Relaxed structures from a DFT study of CO adsorbed on Si-terminated tetragonal MoSi2(112) precovered with 2.4 Cl per nm²

They can include metastable forms and reference structures, such as a clean host or a free molecule. Learned potentials proposed many of the starting structures, and made any amorphous part.

A slab (Cl4Mo32Si80), relaxed in rev-vdW-DF2 with the first 64 atoms held:
116
Lattice="12.8556 0 0 -0.0108 12.8556 0 0 0 25" pbc="T T F"
Si 0.033 0.033 6
Si 6.461 0.033 6
Si 3.244 3.247 6
Si 9.672 3.247 6
Si 0.028 6.461 6
Si 6.456 6.461 6
Si 3.239 9.675 6
Si 9.667 9.675 6
Si 4.03 0.817 6.673
Si 10.458 0.817 6.673
Si 0.814 4.031 6.673
Si 7.242 4.031 6.673
Si 4.025 7.245 6.673
Si 10.453 7.245 6.673
Si 0.808 10.459 6.673
Si 7.236 10.459 6.673
Mo 1.63 1.631 7.321
Mo 8.058 1.631 7.321
Mo 4.841 4.845 7.321
Mo 11.269 4.845 7.321
Mo 1.624 8.059 7.321
Mo 8.052 8.059 7.321
Mo 4.836 11.273 7.321
Mo 11.263 11.273 7.321
Si 5.657 2.445 7.968
Si 12.085 2.445 7.968
Si 2.44 5.659 7.968
Si 8.868 5.659 7.968
Si 5.652 8.873 7.968
Si 12.079 8.873 7.968
Si 2.435 12.087 7.968
Si 8.863 12.087 7.968
Si 0.015 0.015 8.641
Si 6.443 0.015 8.641
Si 3.226 3.229 8.641
Si 9.654 3.229 8.641
Si 0.01 6.443 8.641
Si 6.438 6.443 8.641
Si 3.221 9.657 8.641
Si 9.649 9.657 8.641
Mo 4.042 0.829 9.289
Mo 10.47 0.829 9.289
Mo 0.826 4.043 9.289
Mo 7.253 4.043 9.289
Mo 4.037 7.257 9.289
Mo 10.465 7.257 9.289
Mo 0.82 10.471 9.289
Mo 7.248 10.471 9.289
Si 1.642 1.643 9.937
Si 8.069 1.643 9.937
Si 4.853 4.857 9.937
Si 11.281 4.857 9.937
Si 1.636 8.071 9.937
Si 8.064 8.071 9.937
Si 4.847 11.285 9.937
Si 11.275 11.285 9.937
Si 5.639 2.427 10.609
Si 12.066 2.427 10.609
Si 2.422 5.641 10.609
Si 8.85 5.641 10.609
Si 5.633 8.855 10.609
Si 12.061 8.855 10.609
Si 2.417 12.069 10.609
Si 8.845 12.069 10.609
Mo 0.023 0.016 11.254
Mo 6.451 0.016 11.254
Mo 3.227 3.237 11.255
Mo 9.655 3.236 11.255
Mo 0.018 6.444 11.254
Mo 6.446 6.443 11.254
Mo 3.221 9.664 11.255
Mo 9.649 9.665 11.255
Si 4.024 0.81 11.841
Si 10.452 0.809 11.841
Si 0.809 4.028 11.845
Si 7.237 4.028 11.845
Si 4.019 7.237 11.841
Si 10.446 7.238 11.841
Si 0.804 10.455 11.845
Si 7.232 10.456 11.845
Si 1.626 1.641 12.752
Si 8.053 1.641 12.752
Si 4.852 4.841 12.753
Si 11.28 4.841 12.752
Si 1.62 8.069 12.752
Si 8.048 8.069 12.752
Si 4.846 11.269 12.752
Si 11.274 11.269 12.753
Mo 5.624 2.412 13.15
Mo 12.052 2.411 13.15
Mo 2.405 5.624 13.167
Mo 8.833 5.624 13.167
Mo 5.619 8.839 13.15
Mo 12.046 8.839 13.15
Mo 2.4 12.051 13.167
Mo 8.827 12.052 13.167
Si 0.039 0.017 13.85
Si 6.467 0.017 13.85
Si 3.232 3.252 13.85
Si 9.66 3.252 13.85
Si 0.034 6.445 13.85
Si 6.462 6.445 13.85
Si 3.227 9.679 13.85
Si 9.654 9.68 13.85
Si 3.995 0.775 14.298
Si 10.422 0.776 14.298
Si 3.989 7.204 14.298
Si 10.418 7.202 14.298
Si 0.766 3.971 14.453
Si 7.194 3.972 14.454
Si 0.76 10.4 14.454
Si 7.189 10.399 14.454
Cl 0.743 3.962 16.552
Cl 7.168 3.965 16.552
Cl 0.735 10.393 16.552
Cl 7.165 10.39 16.552

A slab (Cl4Mo32Si80), relaxed in rev-vdW-DF2 with the first 64 atoms held:
116
Lattice="12.8556 0 0 -0.0108 12.8556 0 0 0 25" pbc="T T F"
Si 0.033 0.033 6
Si 6.461 0.033 6
Si 3.244 3.247 6
Si 9.672 3.247 6
Si 0.028 6.461 6
Si 6.456 6.461 6
Si 3.239 9.675 6
Si 9.667 9.675 6
Si 4.03 0.817 6.673
Si 10.458 0.817 6.673
Si 0.814 4.031 6.673
Si 7.242 4.031 6.673
Si 4.025 7.245 6.673
Si 10.453 7.245 6.673
Si 0.808 10.459 6.673
Si 7.236 10.459 6.673
Mo 1.63 1.631 7.321
Mo 8.058 1.631 7.321
Mo 4.841 4.845 7.321
Mo 11.269 4.845 7.321
Mo 1.624 8.059 7.321
Mo 8.052 8.059 7.321
Mo 4.836 11.273 7.321
Mo 11.263 11.273 7.321
Si 5.657 2.445 7.968
Si 12.085 2.445 7.968
Si 2.44 5.659 7.968
Si 8.868 5.659 7.968
Si 5.652 8.873 7.968
Si 12.079 8.873 7.968
Si 2.435 12.087 7.968
Si 8.863 12.087 7.968
Si 0.015 0.015 8.641
Si 6.443 0.015 8.641
Si 3.226 3.229 8.641
Si 9.654 3.229 8.641
Si 0.01 6.443 8.641
Si 6.438 6.443 8.641
Si 3.221 9.657 8.641
Si 9.649 9.657 8.641
Mo 4.042 0.829 9.289
Mo 10.47 0.829 9.289
Mo 0.826 4.043 9.289
Mo 7.253 4.043 9.289
Mo 4.037 7.257 9.289
Mo 10.465 7.257 9.289
Mo 0.82 10.471 9.289
Mo 7.248 10.471 9.289
Si 1.642 1.643 9.937
Si 8.069 1.643 9.937
Si 4.853 4.857 9.937
Si 11.281 4.857 9.937
Si 1.636 8.071 9.937
Si 8.064 8.071 9.937
Si 4.847 11.285 9.937
Si 11.275 11.285 9.937
Si 5.639 2.427 10.609
Si 12.066 2.427 10.609
Si 2.422 5.641 10.609
Si 8.85 5.641 10.609
Si 5.633 8.855 10.609
Si 12.061 8.855 10.609
Si 2.417 12.069 10.609
Si 8.845 12.069 10.609
Mo 0.021 0.02 11.255
Mo 6.446 0.017 11.253
Mo 3.229 3.231 11.252
Mo 9.66 3.233 11.256
Mo 0.012 6.445 11.253
Mo 6.444 6.448 11.255
Mo 3.226 9.661 11.257
Mo 9.651 9.659 11.252
Si 4.027 0.812 11.846
Si 10.451 0.812 11.849
Si 0.81 4.027 11.846
Si 7.233 4.026 11.849
Si 4.017 7.239 11.849
Si 10.45 7.24 11.846
Si 0.8 10.454 11.849
Si 7.233 10.455 11.846
Si 1.632 1.631 12.717
Si 11.271 4.845 12.719
Si 8.054 8.058 12.717
Si 4.838 11.272 12.719
Si 8.073 1.633 12.787
Si 4.856 4.847 12.787
Si 1.64 8.061 12.787
Si 11.279 11.275 12.787
Mo 5.629 2.411 13.148
Mo 2.413 5.625 13.148
Mo 12.051 8.839 13.148
Mo 8.835 12.053 13.148
Mo 12.048 2.408 13.162
Mo 8.831 5.622 13.163
Mo 5.615 8.836 13.163
Mo 2.398 12.05 13.163
Si 0.047 0.012 13.845
Si 9.686 3.227 13.846
Si 6.469 6.44 13.845
Si 3.253 9.655 13.846
Si 6.471 0.034 13.861
Si 3.254 3.248 13.859
Si 0.039 6.462 13.861
Si 9.677 9.675 13.859
Si 3.994 0.769 14.303
Si 0.778 3.982 14.303
Si 10.416 7.197 14.303
Si 7.201 10.409 14.303
Si 10.496 0.673 14.456
Si 7.281 3.886 14.457
Si 4.063 7.1 14.456
Si 0.848 10.312 14.457
Cl 10.454 0.689 16.552
Cl 7.237 3.903 16.552
Cl 4.02 7.117 16.552
Cl 0.804 10.33 16.552

A slab (Cl4Mo32Si80), relaxed in rev-vdW-DF2 with the first 64 atoms held:
116
Lattice="12.8556 0 0 -0.0108 12.8556 0 0 0 25" pbc="T T F"
Si 0.033 0.033 6
Si 6.461 0.033 6
Si 3.244 3.247 6
Si 9.672 3.247 6
Si 0.028 6.461 6
Si 6.456 6.461 6
Si 3.239 9.675 6
Si 9.667 9.675 6
Si 4.03 0.817 6.673
Si 10.458 0.817 6.673
Si 0.814 4.031 6.673
Si 7.242 4.031 6.673
Si 4.025 7.245 6.673
Si 10.453 7.245 6.673
Si 0.808 10.459 6.673
Si 7.236 10.459 6.673
Mo 1.63 1.631 7.321
Mo 8.058 1.631 7.321
Mo 4.841 4.845 7.321
Mo 11.269 4.845 7.321
Mo 1.624 8.059 7.321
Mo 8.052 8.059 7.321
Mo 4.836 11.273 7.321
Mo 11.263 11.273 7.321
Si 5.657 2.445 7.968
Si 12.085 2.445 7.968
Si 2.44 5.659 7.968
Si 8.868 5.659 7.968
Si 5.652 8.873 7.968
Si 12.079 8.873 7.968
Si 2.435 12.087 7.968
Si 8.863 12.087 7.968
Si 0.015 0.015 8.641
Si 6.443 0.015 8.641
Si 3.226 3.229 8.641
Si 9.654 3.229 8.641
Si 0.01 6.443 8.641
Si 6.438 6.443 8.641
Si 3.221 9.657 8.641
Si 9.649 9.657 8.641
Mo 4.042 0.829 9.289
Mo 10.47 0.829 9.289
Mo 0.826 4.043 9.289
Mo 7.253 4.043 9.289
Mo 4.037 7.257 9.289
Mo 10.465 7.257 9.289
Mo 0.82 10.471 9.289
Mo 7.248 10.471 9.289
Si 1.642 1.643 9.937
Si 8.069 1.643 9.937
Si 4.853 4.857 9.937
Si 11.281 4.857 9.937
Si 1.636 8.071 9.937
Si 8.064 8.071 9.937
Si 4.847 11.285 9.937
Si 11.275 11.285 9.937
Si 5.639 2.427 10.609
Si 12.066 2.427 10.609
Si 2.422 5.641 10.609
Si 8.85 5.641 10.609
Si 5.633 8.855 10.609
Si 12.061 8.855 10.609
Si 2.417 12.069 10.609
Si 8.845 12.069 10.609
Mo 0.022 0.016 11.252
Mo 6.452 0.016 11.254
Mo 3.229 3.23 11.253
Mo 9.655 3.236 11.253
Mo 0.011 6.444 11.254
Mo 6.445 6.449 11.257
Mo 3.227 9.663 11.257
Mo 9.65 9.665 11.254
Si 4.025 0.811 11.844
Si 10.449 0.81 11.838
Si 0.811 4.028 11.849
Si 7.238 4.024 11.846
Si 4.018 7.241 11.85
Si 10.447 7.241 11.843
Si 0.801 10.456 11.848
Si 7.231 10.458 11.844
Si 1.624 1.641 12.744
Si 11.28 4.836 12.741
Si 8.058 8.058 12.729
Si 4.839 11.276 12.733
Si 8.055 1.641 12.766
Si 4.849 4.85 12.769
Si 1.635 8.06 12.771
Si 11.279 11.265 12.762
Mo 2.415 5.629 13.133
Mo 12.052 8.835 13.15
Mo 5.622 2.416 13.15
Mo 12.054 2.414 13.151
Mo 8.832 5.623 13.166
Mo 5.612 8.833 13.169
Mo 8.826 12.048 13.175
Mo 2.398 12.053 13.165
Si 0.053 0.006 13.85
Si 9.66 3.247 13.848
Si 6.452 6.447 13.843
Si 3.245 9.655 13.844
Si 6.453 0.029 13.855
Si 3.238 3.27 13.853
Si 0.064 6.44 13.854
Si 9.68 9.655 13.856
Si 3.979 0.789 14.3
Si 10.469 0.753 14.293
Si 10.468 7.149 14.298
Si 7.212 10.368 14.312
Si 0.797 3.972 14.445
Si 7.181 3.985 14.456
Si 4.005 7.128 14.467
Si 0.845 10.312 14.456
Cl 0.758 3.94 16.544
Cl 7.178 3.966 16.553
Cl 4.007 7.164 16.561
Cl 0.794 10.337 16.553

A slab (Cl4Mo32Si80), relaxed in rev-vdW-DF2 with the first 64 atoms held:
116
Lattice="12.8556 0 0 -0.0108 12.8556 0 0 0 25" pbc="T T F"
Si 0.033 0.033 6
Si 6.461 0.033 6
Si 3.244 3.247 6
Si 9.672 3.247 6
Si 0.028 6.461 6
Si 6.456 6.461 6
Si 3.239 9.675 6
Si 9.667 9.675 6
Si 4.03 0.817 6.673
Si 10.458 0.817 6.673
Si 0.814 4.031 6.673
Si 7.242 4.031 6.673
Si 4.025 7.245 6.673
Si 10.453 7.245 6.673
Si 0.808 10.459 6.673
Si 7.236 10.459 6.673
Mo 1.63 1.631 7.321
Mo 8.058 1.631 7.321
Mo 4.841 4.845 7.321
Mo 11.269 4.845 7.321
Mo 1.624 8.059 7.321
Mo 8.052 8.059 7.321
Mo 4.836 11.273 7.321
Mo 11.263 11.273 7.321
Si 5.657 2.445 7.968
Si 12.085 2.445 7.968
Si 2.44 5.659 7.968
Si 8.868 5.659 7.968
Si 5.652 8.873 7.968
Si 12.079 8.873 7.968
Si 2.435 12.087 7.968
Si 8.863 12.087 7.968
Si 0.015 0.015 8.641
Si 6.443 0.015 8.641
Si 3.226 3.229 8.641
Si 9.654 3.229 8.641
Si 0.01 6.443 8.641
Si 6.438 6.443 8.641
Si 3.221 9.657 8.641
Si 9.649 9.657 8.641
Mo 4.042 0.829 9.289
Mo 10.47 0.829 9.289
Mo 0.826 4.043 9.289
Mo 7.253 4.043 9.289
Mo 4.037 7.257 9.289
Mo 10.465 7.257 9.289
Mo 0.82 10.471 9.289
Mo 7.248 10.471 9.289
Si 1.642 1.643 9.937
Si 8.069 1.643 9.937
Si 4.853 4.857 9.937
Si 11.281 4.857 9.937
Si 1.636 8.071 9.937
Si 8.064 8.071 9.937
Si 4.847 11.285 9.937
Si 11.275 11.285 9.937
Si 5.639 2.427 10.609
Si 12.066 2.427 10.609
Si 2.422 5.641 10.609
Si 8.85 5.641 10.609
Si 5.633 8.855 10.609
Si 12.061 8.855 10.609
Si 2.417 12.069 10.609
Si 8.845 12.069 10.609
Mo 0.016 0.024 11.253
Mo 6.451 0.015 11.255
Mo 3.224 3.237 11.255
Mo 9.665 3.23 11.258
Mo 0.017 6.45 11.258
Mo 6.437 6.447 11.253
Mo 3.223 9.66 11.251
Mo 9.653 9.665 11.257
Si 4.022 0.809 11.848
Si 10.464 0.807 11.841
Si 0.818 4.018 11.838
Si 4.018 7.243 11.84
Si 0.803 10.451 11.846
Si 7.23 10.456 11.845
Si 7.236 4.029 11.852
Si 10.447 7.24 11.852
Si 8.045 1.647 12.732
Si 4.848 4.84 12.742
Si 11.259 4.865 12.743
Si 1.624 8.063 12.728
Si 11.261 11.28 12.734
Si 1.639 1.63 12.771
Si 8.052 8.071 12.769
Si 4.839 11.282 12.783
Mo 5.629 2.415 13.129
Mo 8.834 5.633 13.132
Mo 2.405 12.054 13.146
Mo 12.044 2.408 13.18
Mo 2.406 5.621 13.177
Mo 5.622 8.844 13.155
Mo 12.038 8.837 13.164
Mo 8.822 12.051 13.171
Si 6.44 0.056 13.846
Si 3.255 3.24 13.849
Si 9.646 9.683 13.842
Si 0.018 0.038 13.854
Si 9.634 3.3 13.858
Si 6.476 6.454 13.851
Si 12.835 6.498 13.855
Si 3.225 9.685 13.855
Si 10.28 0.875 14.299
Si 0.653 4.102 14.292
Si 3.999 7.223 14.296
Si 0.721 10.461 14.309
Si 3.949 0.816 14.449
Si 7.144 4.013 14.457
Si 10.272 7.281 14.467
Si 7.127 10.466 14.454
Cl 3.93 0.777 16.547
Cl 7.126 10.447 16.548
Cl 7.144 4.002 16.555
Cl 10.311 7.267 16.564

A slab (CCl4Mo32OSi80), relaxed in rev-vdW-DF2 with the first 64 atoms held:
118
Lattice="12.8556 0 0 -0.0108 12.8556 0 0 0 25" pbc="T T F"
Si 0.033 0.033 6
Si 6.461 0.033 6
Si 3.244 3.247 6
Si 9.672 3.247 6
Si 0.028 6.461 6
Si 6.456 6.461 6
Si 3.239 9.675 6
Si 9.667 9.675 6
Si 4.03 0.817 6.673
Si 10.458 0.817 6.673
Si 0.814 4.031 6.673
Si 7.242 4.031 6.673
Si 4.025 7.245 6.673
Si 10.453 7.245 6.673
Si 0.808 10.459 6.673
Si 7.236 10.459 6.673
Mo 1.63 1.631 7.321
Mo 8.058 1.631 7.321
Mo 4.841 4.845 7.321
Mo 11.269 4.845 7.321
Mo 1.624 8.059 7.321
Mo 8.052 8.059 7.321
Mo 4.836 11.273 7.321
Mo 11.263 11.273 7.321
Si 5.657 2.445 7.968
Si 12.085 2.445 7.968
Si 2.44 5.659 7.968
Si 8.868 5.659 7.968
Si 5.652 8.873 7.968
Si 12.079 8.873 7.968
Si 2.435 12.087 7.968
Si 8.863 12.087 7.968
Si 0.015 0.015 8.641
Si 6.443 0.015 8.641
Si 3.226 3.229 8.641
Si 9.654 3.229 8.641
Si 0.01 6.443 8.641
Si 6.438 6.443 8.641
Si 3.221 9.657 8.641
Si 9.649 9.657 8.641
Mo 4.042 0.829 9.289
Mo 10.47 0.829 9.289
Mo 0.826 4.043 9.289
Mo 7.253 4.043 9.289
Mo 4.037 7.257 9.289
Mo 10.465 7.257 9.289
Mo 0.82 10.471 9.289
Mo 7.248 10.471 9.289
Si 1.642 1.643 9.937
Si 8.069 1.643 9.937
Si 4.853 4.857 9.937
Si 11.281 4.857 9.937
Si 1.636 8.071 9.937
Si 8.064 8.071 9.937
Si 4.847 11.285 9.937
Si 11.275 11.285 9.937
Si 5.639 2.427 10.609
Si 12.066 2.427 10.609
Si 2.422 5.641 10.609
Si 8.85 5.641 10.609
Si 5.633 8.855 10.609
Si 12.061 8.855 10.609
Si 2.417 12.069 10.609
Si 8.845 12.069 10.609
Mo 0.019 0.019 11.258
Mo 6.438 0.048 11.289
Mo 3.265 3.227 11.265
Mo 9.652 3.227 11.271
Mo 0.011 6.45 11.253
Mo 6.436 6.453 11.252
Mo 3.236 9.658 11.251
Mo 9.659 9.654 11.256
Si 0.828 4 11.849
Si 7.193 4.078 11.807
Si 4.015 7.245 11.842
Si 10.459 7.242 11.84
Si 0.8 10.444 11.837
Si 7.231 10.455 11.848
Si 4.001 0.826 11.87
Si 10.466 0.812 11.853
Si 8.093 1.576 12.691
Si 11.284 4.868 12.716
Si 1.649 8.051 12.747
Si 8.069 8.053 12.737
Si 4.831 11.247 12.697
Si 11.277 11.265 12.722
Si 1.651 1.598 12.786
Si 4.833 4.873 12.771
Mo 2.403 5.631 13.141
Mo 8.853 5.641 13.147
Mo 2.397 12.013 13.135
Mo 12.071 2.398 13.167
Mo 5.619 8.839 13.168
Mo 12.045 8.833 13.17
Mo 8.839 12.036 13.156
Mo 5.588 2.422 13.344
Si 3.127 3.241 13.828
Si 0.019 6.486 13.85
Si 9.838 3.192 13.879
Si 6.479 6.445 13.854
Si 3.268 9.617 13.855
Si 9.706 9.642 13.854
Si 6.517 12.84 13.873
Si 0.064 12.852 13.853
Si 7.586 3.731 14.152
Si 0.656 4.101 14.323
Si 0.88 10.29 14.296
Si 7.324 10.262 14.306
Si 4.086 7.068 14.448
Si 4.198 0.329 14.467
Si 10.604 0.514 14.467
Si 10.405 7.184 14.454
C 5.403 2.953 15.281
O 5.302 3.284 16.391
Cl 4.015 7.068 16.543
Cl 4.062 0.273 16.556
Cl 10.543 0.593 16.564
Cl 10.394 7.153 16.551

A slab (CCl4Mo32OSi80), relaxed in rev-vdW-DF2 with the first 64 atoms held:
118
Lattice="12.8556 0 0 -0.0108 12.8556 0 0 0 25" pbc="T T F"
Si 0.033 0.033 6
Si 6.461 0.033 6
Si 3.244 3.247 6
Si 9.672 3.247 6
Si 0.028 6.461 6
Si 6.456 6.461 6
Si 3.239 9.675 6
Si 9.667 9.675 6
Si 4.03 0.817 6.673
Si 10.458 0.817 6.673
Si 0.814 4.031 6.673
Si 7.242 4.031 6.673
Si 4.025 7.245 6.673
Si 10.453 7.245 6.673
Si 0.808 10.459 6.673
Si 7.236 10.459 6.673
Mo 1.63 1.631 7.321
Mo 8.058 1.631 7.321
Mo 4.841 4.845 7.321
Mo 11.269 4.845 7.321
Mo 1.624 8.059 7.321
Mo 8.052 8.059 7.321
Mo 4.836 11.273 7.321
Mo 11.263 11.273 7.321
Si 5.657 2.445 7.968
Si 12.085 2.445 7.968
Si 2.44 5.659 7.968
Si 8.868 5.659 7.968
Si 5.652 8.873 7.968
Si 12.079 8.873 7.968
Si 2.435 12.087 7.968
Si 8.863 12.087 7.968
Si 0.015 0.015 8.641
Si 6.443 0.015 8.641
Si 3.226 3.229 8.641
Si 9.654 3.229 8.641
Si 0.01 6.443 8.641
Si 6.438 6.443 8.641
Si 3.221 9.657 8.641
Si 9.649 9.657 8.641
Mo 4.042 0.829 9.289
Mo 10.47 0.829 9.289
Mo 0.826 4.043 9.289
Mo 7.253 4.043 9.289
Mo 4.037 7.257 9.289
Mo 10.465 7.257 9.289
Mo 0.82 10.471 9.289
Mo 7.248 10.471 9.289
Si 1.642 1.643 9.937
Si 8.069 1.643 9.937
Si 4.853 4.857 9.937
Si 11.281 4.857 9.937
Si 1.636 8.071 9.937
Si 8.064 8.071 9.937
Si 4.847 11.285 9.937
Si 11.275 11.285 9.937
Si 5.639 2.427 10.609
Si 12.066 2.427 10.609
Si 2.422 5.641 10.609
Si 8.85 5.641 10.609
Si 5.633 8.855 10.609
Si 12.061 8.855 10.609
Si 2.417 12.069 10.609
Si 8.845 12.069 10.609
Mo 0.008 0.021 11.254
Mo 6.473 0.018 11.267
Mo 3.236 3.227 11.252
Mo 9.664 3.227 11.253
Mo 0.013 6.45 11.256
Mo 6.447 6.456 11.253
Mo 3.234 9.659 11.255
Mo 9.647 9.68 11.303
Si 4.036 0.794 11.848
Si 0.813 4.027 11.838
Si 7.231 4.027 11.845
Si 4.015 7.233 11.843
Si 0.803 10.454 11.844
Si 10.452 0.833 11.866
Si 10.462 7.241 11.859
Si 7.186 10.492 11.865
Si 8.07 7.975 12.625
Si 1.652 1.629 12.723
Si 11.277 4.84 12.732
Si 1.656 8.049 12.733
Si 11.281 11.279 12.727
Si 8.073 1.645 12.751
Si 4.853 4.857 12.759
Si 4.836 11.252 12.811
Mo 5.617 2.427 13.15
Mo 12.068 2.418 13.155
Mo 2.408 5.616 13.15
Mo 8.841 5.613 13.155
Mo 5.595 8.796 13.159
Mo 12.058 8.829 13.172
Mo 2.4 12.051 13.151
Mo 8.799 12.064 13.334
Si 0.092 -0.001 13.833
Si 6.335 0.061 13.815
Si 3.258 3.236 13.84
Si 0.066 6.442 13.845
Si 9.709 3.2 13.859
Si 6.481 6.428 13.856
Si 3.277 9.626 13.863
Si 9.812 9.633 13.911
Si 0.833 3.931 14.302
Si 7.296 3.879 14.308
Si 7.489 9.85 14.256
Si 0.914 10.264 14.305
Si 10.687 0.636 14.473
Si 3.894 0.827 14.47
Si 10.587 6.947 14.472
Si 4.089 7.033 14.454
C 8.341 12.185 15.291
O 8.093 12.203 16.428
Cl 3.909 0.826 16.565
Cl 10.853 0.775 16.558
Cl 10.557 6.996 16.569
Cl 4.076 7.062 16.552

A slab (CCl4Mo32OSi80), relaxed in rev-vdW-DF2 with the first 64 atoms held:
118
Lattice="12.8556 0 0 -0.0108 12.8556 0 0 0 25" pbc="T T F"
Si 0.033 0.033 6
Si 6.461 0.033 6
Si 3.244 3.247 6
Si 9.672 3.247 6
Si 0.028 6.461 6
Si 6.456 6.461 6
Si 3.239 9.675 6
Si 9.667 9.675 6
Si 4.03 0.817 6.673
Si 10.458 0.817 6.673
Si 0.814 4.031 6.673
Si 7.242 4.031 6.673
Si 4.025 7.245 6.673
Si 10.453 7.245 6.673
Si 0.808 10.459 6.673
Si 7.236 10.459 6.673
Mo 1.63 1.631 7.321
Mo 8.058 1.631 7.321
Mo 4.841 4.845 7.321
Mo 11.269 4.845 7.321
Mo 1.624 8.059 7.321
Mo 8.052 8.059 7.321
Mo 4.836 11.273 7.321
Mo 11.263 11.273 7.321
Si 5.657 2.445 7.968
Si 12.085 2.445 7.968
Si 2.44 5.659 7.968
Si 8.868 5.659 7.968
Si 5.652 8.873 7.968
Si 12.079 8.873 7.968
Si 2.435 12.087 7.968
Si 8.863 12.087 7.968
Si 0.015 0.015 8.641
Si 6.443 0.015 8.641
Si 3.226 3.229 8.641
Si 9.654 3.229 8.641
Si 0.01 6.443 8.641
Si 6.438 6.443 8.641
Si 3.221 9.657 8.641
Si 9.649 9.657 8.641
Mo 4.042 0.829 9.289
Mo 10.47 0.829 9.289
Mo 0.826 4.043 9.289
Mo 7.253 4.043 9.289
Mo 4.037 7.257 9.289
Mo 10.465 7.257 9.289
Mo 0.82 10.471 9.289
Mo 7.248 10.471 9.289
Si 1.642 1.643 9.937
Si 8.069 1.643 9.937
Si 4.853 4.857 9.937
Si 11.281 4.857 9.937
Si 1.636 8.071 9.937
Si 8.064 8.071 9.937
Si 4.847 11.285 9.937
Si 11.275 11.285 9.937
Si 5.639 2.427 10.609
Si 12.066 2.427 10.609
Si 2.422 5.641 10.609
Si 8.85 5.641 10.609
Si 5.633 8.855 10.609
Si 12.061 8.855 10.609
Si 2.417 12.069 10.609
Si 8.845 12.069 10.609
Mo 6.437 6.457 11.249
Mo 3.236 9.658 11.249
Mo 0.023 0.014 11.258
Mo 6.438 0.047 11.287
Mo 3.263 3.232 11.272
Mo 9.645 3.227 11.28
Mo 0.017 6.446 11.258
Mo 9.659 9.653 11.254
Si 7.191 4.089 11.799
Si 10.456 7.244 11.843
Si 4.012 7.253 11.848
Si 0.803 10.443 11.84
Si 7.231 10.45 11.846
Si 4.002 0.821 11.868
Si 10.469 0.811 11.857
Si 0.823 4.01 11.852
Si 8.096 1.556 12.673
Si 4.846 4.868 12.736
Si 11.299 4.86 12.718
Si 8.074 8.05 12.748
Si 1.641 8.058 12.743
Si 4.831 11.248 12.713
Si 11.277 11.267 12.723
Si 1.644 1.596 12.787
Mo 12.08 2.403 13.135
Mo 8.862 5.636 13.147
Mo 2.397 12.018 13.137
Mo 2.402 5.631 13.157
Mo 5.615 8.833 13.179
Mo 12.045 8.833 13.167
Mo 8.839 12.036 13.157
Mo 5.581 2.425 13.335
Si 3.114 3.241 13.819
Si 0.031 6.447 13.842
Si 0.077 0.019 13.865
Si 9.892 3.212 13.912
Si 6.509 6.423 13.869
Si 3.25 9.628 13.859
Si 9.714 9.631 13.852
Si 6.507 12.837 13.873
Si 7.631 3.665 14.11
Si 4.099 7.041 14.325
Si 0.841 10.328 14.301
Si 7.344 10.262 14.306
Si 4.182 0.364 14.47
Si 10.597 0.552 14.458
Si 0.696 4.003 14.487
Si 10.481 7.113 14.458
C 5.382 3.028 15.247
O 5.28 3.401 16.343
Cl 4.064 0.329 16.561
Cl 10.527 0.605 16.555
Cl 0.739 4.045 16.578
Cl 10.444 7.114 16.553
